Relaxed point defects in La2Sr2Cu3O10 (I4/mmm)

Each is one defect in a periodic cell, named by the atoms that it adds and removes. Nearby atoms may have rearranged, and its site needn't be the most stable one. Unless it was free, the lattice is the bulk crystal's, which may come from another functional.

One O vacancy (Cu24La16O79Sr16), relaxed in r2SCAN:
135
Lattice="-1.9182 -1.9182 -13.8434 5.7545 5.7545 -13.8434 1.9182 -13.4271 -13.8434" pbc="T T T"
O 5.78 -9.307 -39.509
Cu 5.76 -9.53 -37.649
O 5.755 -9.469 -35.781
O 3.838 -11.477 -33.505
O 3.815 -7.695 -33.478
Sr 5.744 -9.577 -33.273
Sr 5.755 -5.765 -33.278
Cu 3.833 -11.508 -31.575
Cu 3.822 -7.673 -31.565
Cu 3.829 -3.838 -31.58
O 5.744 -7.627 -31.453
O 3.776 -5.755 -31.475
O 3.867 -9.592 -31.398
La 1.905 -13.426 -29.653
La 5.729 -5.753 -29.672
La 1.89 -9.6 -29.631
La 5.742 -9.585 -29.646
O 3.844 -7.626 -29.645
O 3.838 -3.879 -29.649
O 3.828 0.081 -29.627
O 3.588 -1.912 -27.757
O 1.926 -11.749 -27.71
O 3.585 -9.591 -27.74
O 5.752 -7.914 -27.653
Cu 3.829 -7.68 -27.689
O 1.913 -7.44 -27.681
O 4.056 -5.756 -27.658
Cu 3.83 -3.83 -27.694
O 5.752 -3.598 -27.657
Cu 3.835 0.012 -27.683
O 4.081 1.939 -27.543
La 5.702 -5.756 -25.824
O 3.831 -11.431 -25.728
La 1.957 -9.589 -25.725
O 3.838 -7.735 -25.731
La 1.906 -5.753 -25.734
O 3.843 -3.778 -25.732
La 5.76 -1.913 -25.745
O 3.844 -0.11 -25.732
O -0.028 -9.529 -24
O 3.76 -5.753 -23.974
O 3.808 1.857 -23.997
O 1.864 -11.587 -23.914
O 3.889 -9.588 -23.888
O 1.922 -7.717 -23.94
O 5.829 -7.517 -23.938
O 5.837 -4.013 -23.944
O 1.929 -3.799 -23.926
O 3.928 -1.93 -23.886
O 1.933 -0.038 -23.943
O 5.761 0.048 -23.948
Cu 0.01 -11.57 -23.807
Cu 3.841 -7.665 -23.796
Cu 3.848 -3.853 -23.794
Cu 3.848 -0.011 -23.82
Sr 1.928 -9.599 -22.121
Sr 1.908 -5.753 -22.102
Sr 5.659 -5.76 -22.052
Sr 1.946 -1.92 -22.102
Sr 5.775 -1.927 -22.12
Sr 1.925 1.924 -22.118
O -0.003 -11.63 -21.94
O 0.002 -7.714 -21.895
O 3.829 -7.655 -21.87
O 3.843 -3.866 -21.867
O 3.845 0.037 -21.895
O 1.924 -13.396 -19.652
O 1.907 -9.631 -19.678
O 5.751 -1.906 -19.666
O 5.748 1.906 -19.675
O 1.904 -5.73 -19.65
O 1.916 -1.943 -19.643
Sr 3.831 -11.504 -19.414
Sr -0.015 -7.674 -19.427
Sr 3.818 -7.681 -19.41
Sr 0.006 -3.839 -19.406
Sr 3.812 -3.836 -19.406
Sr 3.839 0.006 -19.425
Cu 1.907 -9.589 -17.734
O 1.855 -7.678 -17.652
Cu 1.906 -5.763 -17.72
Cu 1.915 -1.916 -17.722
Cu 5.747 1.928 -17.734
O -0.01 -9.642 -17.608
O 3.829 -9.549 -17.588
O 3.823 -5.803 -17.578
O -0.01 -5.712 -17.582
O -0.004 -1.961 -17.577
O 3.832 -1.873 -17.597
O 1.872 0.002 -17.642
O 5.786 0.006 -17.565
O 3.831 1.881 -17.602
O 1.952 -11.51 -17.538
O 1.947 -3.841 -17.532
O 1.902 -9.487 -15.78
La -0.018 -7.676 -15.801
O 1.914 -5.85 -15.778
La -0.026 -3.833 -15.787
La 3.829 -3.84 -15.789
O 1.93 -1.847 -15.799
La 3.818 0.003 -15.809
O 1.927 1.855 -15.802
O 1.669 -11.51 -13.993
O 1.674 -3.843 -13.915
O 0.007 -1.678 -13.863
Cu 1.918 -13.408 -13.834
Cu 1.919 -9.611 -13.834
O -0.003 -6.008 -13.834
Cu 1.915 -5.767 -13.837
O 3.836 -2.166 -13.837
Cu 1.926 -1.924 -13.85
O 2.162 0.004 -13.756
Cu 1.927 1.926 -13.848
O 3.839 2.189 -13.829
O 2.157 -7.696 -13.689
La 0.125 0.002 -11.97
O 1.913 -5.64 -11.888
La 0.034 -3.826 -11.884
O 1.911 -1.99 -11.887
La 3.885 -0.01 -11.889
La 3.834 3.83 -11.896
O 1.951 -9.881 -11.822
O -0.061 -1.82 -10.076
O 1.946 -0.001 -10.135
Cu 1.921 -5.743 -9.975
O 1.936 -3.827 -10.032
Cu 1.929 -1.901 -9.944
Cu 1.936 1.913 -9.949
Sr -0.004 -3.823 -8.279
Sr 0.099 0.006 -8.214
O 1.933 -1.88 -8.021
O 1.95 1.898 -8.027
Cu -0.005 -0.005 -3.881
O -0.058 -1.915 -3.804
O -0.017 -0.102 -1.937
